Relaxed crystal structures

MnNi3Sb2 (R-3m), relaxed in r2SCAN+rVV10:
{"group": "R-3m", "cell": {"a": 4.051, "c": 20.322}, "sites": [["Mn", "3a", 0, 0, 0], ["Ni", "3b", 0, 0, 0.5], ["Ni", "6c", 0, 0, 0.125], ["Sb", "6c", 0, 0, 0.2519]]}

KNi4Sb2 (R-3m), relaxed in r2SCAN+rVV10:
{"group": "R-3m", "cell": {"a": 4.039, "c": 27.817}, "sites": [["K", "3a", 0, 0, 0], ["Ni", "6c", 0, 0, 0.1501], ["Ni", "6c", 0, 0, 0.4581], ["Sb", "6c", 0, 0, 0.2413]]}

KNi5Sb2 (R-3m), relaxed in r2SCAN+rVV10:
{"group": "R-3m", "cell": {"a": 4.003, "c": 30.981}, "sites": [["K", "3a", 0, 0, 0], ["Ni", "3b", 0, 0, 0.5], ["Ni", "6c", 0, 0, 0.1166], ["Ni", "6c", 0, 0, 0.1937], ["Sb", "6c", 0, 0, 0.419]]}

KNi3Be2Sb2 (R-3m), relaxed in r2SCAN+rVV10:
{"group": "R-3m", "cell": {"a": 3.825, "c": 31.836}, "sites": [["K", "3a", 0, 0, 0], ["Ni", "3b", 0, 0, 0.5], ["Be", "6c", 0, 0, 0.141], ["Ni", "6c", 0, 0, 0.2091], ["Sb", "6c", 0, 0, 0.4181]]}

NaNi3Be2Sb2 (R-3m), relaxed in r2SCAN+rVV10:
{"group": "R-3m", "cell": {"a": 3.778, "c": 30.286}, "sites": [["Na", "3a", 0, 0, 0], ["Ni", "3b", 0, 0, 0.5], ["Be", "6c", 0, 0, 0.1398], ["Ni", "6c", 0, 0, 0.2117], ["Sb", "6c", 0, 0, 0.4123]]}

Ni3Be2Sb2 (R-3m), relaxed in r2SCAN+rVV10:
{"group": "R-3m", "cell": {"a": 3.753, "c": 24.769}, "sites": [["Ni", "3a", 0, 0, 0], ["Be", "6c", 0, 0, 0.3016], ["Ni", "6c", 0, 0, 0.3892], ["Sb", "6c", 0, 0, 0.1082]]}

Ni3Be2Sb2 (R-3m), no spin, relaxed in r2SCAN+rVV10:
{"group": "R-3m", "cell": {"a": 3.758, "c": 26.068}, "sites": [["Ni", "3a", 0, 0, 0], ["Be", "6c", 0, 0, 0.3642], ["Ni", "6c", 0, 0, 0.2811], ["Sb", "6c", 0, 0, 0.1023]]}

Ni3Be2Sb2 (R-3m), relaxed in r2SCAN:
{"group": "R-3m", "cell": {"a": 3.77, "c": 25.298}, "sites": [["Ni", "3a", 0, 0, 0], ["Be", "6c", 0, 0, 0.3022], ["Ni", "6c", 0, 0, 0.3879], ["Sb", "6c", 0, 0, 0.1057]]}
